Relaxed surfaces of Sb4Te3Se3 (Cm)

Miller indices refer to the conventional cell with roughly a = 20.3 Å, b = 4.2 Å, c = 7.3 Å, beta = 96.7°. A slab's termination, or an adsorbate's site, needn't be the most stable one. Unless it was free, the lattice is the bulk crystal's, which may come from another functional.

A (010) slab (16 Sb, 12 Se and 12 Te atoms), relaxed in RPBE with the first 20 atoms held:
40
Lattice="7.1991 0 0 -2.4574 20.0997 0 0 0 20.5181" pbc="T T F"
Se 1.202 1.803 9.219
Sb 6.029 3.615 9.219
Te 3.593 5.408 9.219
Te 1.152 8.25 9.219
Sb 5.968 10.055 9.219
Se 3.57 11.88 9.219
Sb 1.128 13.708 9.219
Se -1.226 15.202 9.219
Te 3.565 18.31 9.219
Sb 1.145 20.053 9.219
Sb 7.197 0.005 11.299
Se 4.799 1.83 11.299
Sb 2.357 3.658 11.299
Se 0.002 5.152 11.299
Te 4.794 8.26 11.299
Sb 2.374 10.003 11.299
Se -0.027 11.853 11.299
Sb 4.801 13.665 11.299
Te 2.364 15.458 11.299
Te -0.077 18.3 11.299
Te 4.878 8.543 7.022
Te 0.037 18.581 7.012
Te 2.313 15.225 7.079
Sb 2.262 3.698 7.33
Se -0.024 5.013 7.255
Sb 2.439 9.998 7.319
Sb -2.388 20.072 7.314
Sb 4.751 13.722 7.369
Se 4.783 1.831 7.5
Se -0.025 11.86 7.474
Se 1.203 1.81 13.044
Se 3.554 11.881 13.018
Sb 5.98 3.672 13.149
Sb -1.159 10.023 13.204
Sb 1.033 13.748 13.188
Sb 1.21 20.048 13.199
Se -1.253 15.063 13.263
Te 3.541 5.175 13.439
Te 1.266 8.531 13.506
Te 3.65 18.593 13.496

A (010) slab with H added as an adsorbate (1 H, 16 Sb, 12 Se and 12 Te atoms, net moment 0.8 μB), relaxed in RPBE with the first 20 atoms held:
41
Lattice="7.1991 0 0 -2.4574 20.0997 0 0 0 20.5181" pbc="T T F"
Te 4.878 8.543 5.772
Te 2.313 15.225 5.829
Te 0.037 18.581 5.762
Se -0.024 5.013 6.005
Sb 2.262 3.698 6.08
Sb 2.439 9.998 6.069
Sb 4.751 13.722 6.119
Sb -2.388 20.072 6.064
Se 4.783 1.831 6.25
Se -0.025 11.86 6.224
Se 1.202 1.803 7.969
Sb 6.029 3.615 7.969
Te 3.593 5.408 7.969
Te 1.152 8.25 7.969
Sb 5.968 10.055 7.969
Se 3.57 11.88 7.969
Sb 1.128 13.708 7.969
Se -1.226 15.202 7.969
Te 3.565 18.31 7.969
Sb 1.145 20.053 7.969
Te 4.523 7.985 10.482
Te -0.264 18.053 10.462
Sb 4.496 19.534 10.559
Sb 2.082 9.391 11.129
Te 0.876 7.064 12.114
Se 4.098 1.263 12.27
Te 3.38 17.564 12.259
Se -0.668 10.921 12.499
Sb 0.946 18.893 12.915
Sb 5.678 8.473 13.008
Sb 1.336 3.17 13.39
Sb 3.764 12.546 13.431
Se 2.903 10.059 13.692
Se 0.604 0.739 13.926
Se 6.119 4.084 14.075
Te 1.394 13.864 14.445
Sb 5.33 1.674 14.602
Sb 0.05 11.487 15.005
H 3.201 5.038 15.534
Se 4.976 12.686 15.722
Te 2.644 3.505 15.934

A (100) slab (8 Sb, 6 Se and 6 Te atoms), relaxed in r2SCAN+rVV10 with the first 8 atoms held:
20
Lattice="4.1588 0 0 0 7.1991 0 0 0 31.4515" pbc="T T F"
Sb 2.079 1.122 12.545
Sb 0 4.805 12.494
Se 2.079 5.979 14.012
Te 0 2.361 14.262
Te 2.079 3.565 17.207
Te 0 7.122 17.19
Sb 2.079 1.144 18.919
Sb 0 4.738 18.977
Te 2.079 1.181 7.151
Te 0 4.772 7.151
Sb 0 2.381 8.883
Sb 2.079 5.967 8.912
Se 2.079 3.587 10.725
Se 0 7.163 10.688
Se 2.079 5.937 20.746
Se 0 2.344 20.76
Sb 2.079 3.564 22.539
Sb 0 7.09 22.603
Se 0 4.74 24.036
Te 2.079 1.126 24.314

A (40-1) slab (12 Sb, 9 Se and 9 Te atoms), relaxed in r2SCAN+rVV10 with the first 12 atoms held:
30
Lattice="4.1588 0 0 2.0794 16.5662 0 0 0 27.745" pbc="T T F"
Se 2.079 7.736 11.507
Te 2.079 1.993 11.87
Sb 4.159 9.59 12.002
Se 2.079 11.636 12.66
Sb 4.159 13.722 13.408
Te 4.159 4.737 13.481
Te 2.079 15.742 14.042
Sb 2.079 6.763 14.095
Se 4.159 8.797 14.857
Sb 2.079 10.83 15.542
Se 2.079 2.013 15.875
Te 4.159 12.836 16.238
Se 2.079 13.364 7.201
Sb 4.159 15.327 7.78
Se 4.159 0.671 8.34
Te 4.159 10.285 9.074
Sb 2.079 3.148 9.205
Te 4.159 5.038 9.62
Sb 2.079 12.318 9.585
Se 4.159 14.512 10.297
Sb 4.159 0.022 11.057
Sb 4.159 3.815 16.501
Se 2.079 5.886 17.273
Te 2.079 15.544 17.814
Sb 4.159 8.13 17.897
Sb 2.079 0.862 18.308
Te 2.079 10.125 18.458
Se 4.159 3.126 19.171
Sb 2.079 5.056 19.786
Te 4.159 7.152 20.564

A (20-1) slab (12 Sb, 9 Se and 9 Te atoms), relaxed in r2SCAN+rVV10 with the first 10 atoms held:
30
Lattice="4.1588 0 0 2.0794 11.6896 0 0 0 30.25" pbc="T T F"
Te 4.159 3.975 13.329
Sb 2.079 1.864 13.496
Se 2.079 11.34 13.581
Sb 4.159 9.196 13.735
Se 2.079 7.291 13.969
Te 2.079 2.1 16.451
Sb 2.079 11.669 16.556
Sb 2.079 7.356 16.733
Se 4.159 9.527 16.68
Te 4.159 5.247 16.921
Te 4.158 7.726 7.053
Sb 2.078 5.8 7.272
Se 4.16 3.172 7.464
Sb 2.079 1.165 7.652
Se 2.079 10.838 7.865
Sb 4.159 3.579 10.189
Te 2.08 5.692 10.155
Se 2.079 1.374 10.283
Sb 2.079 10.816 10.498
Te 4.158 8.741 10.767
Te 4.161 0.425 19.502
Sb 4.159 10.05 19.726
Se 2.08 7.716 20.024
Sb 4.159 5.503 20.136
Se 2.077 3.592 20.274
Te 4.157 10.118 22.592
Sb 2.079 7.915 22.656
Se 4.158 5.866 22.819
Sb 2.08 3.434 22.944
Te 4.16 1.498 23.139
